Relaxed structures: RbLiCdO2

In RbLiCdO2, a fraction x of the Rb atoms was replaced by K. Every composition used one cell of 10 atoms with 2 of these sites, and the atoms and the lattice relaxed.

KRbLi2Cd2O4 (Cm), relaxed in PBEsol (our DFT code):
{"group": "Cm", "cell": {"a": 15.191, "b": 3.506, "c": 6.072, "beta": 113.54}, "sites": [["Cd", "2a", 0.2013, 0, 0.8684], ["Cd", "2a", 0.2027, 0.5, 0.3691], ["K", "2a", 0.0011, 0, 0.0011], ["Li", "2a", 0.3406, 0.5, 0.1718], ["Li", "2a", 0.3408, 0, 0.6761], ["O", "2a", 0.1355, 0.5, 0.9712], ["O", "2a", 0.1381, 0, 0.4694], ["O", "2a", 0.3575, 0, 0.0223], ["O", "2a", 0.358, 0.5, 0.5271], ["Rb", "2a", 0.4999, 0, 0.499]]}

KRbLi2Cd2O4 (Cm), relaxed in r2SCAN-L (VASP):
{"group": "Cm", "cell": {"a": 15.418, "b": 3.509, "c": 6.072, "beta": 113.16}, "sites": [["Cd", "2a", 0.2014, 0, 0.8687], ["Cd", "2a", 0.2031, 0.5, 0.3687], ["K", "2a", 0.0018, 0, 0.0008], ["Li", "2a", 0.3424, 0, 0.6804], ["Li", "2a", 0.3433, 0.5, 0.174], ["O", "2a", 0.133, 0.5, 0.9685], ["O", "2a", 0.1361, 0, 0.467], ["O", "2a", 0.3571, 0, 0.0223], ["O", "2a", 0.3576, 0.5, 0.5271], ["Rb", "2a", 0.4998, 0, 0.4981]]}
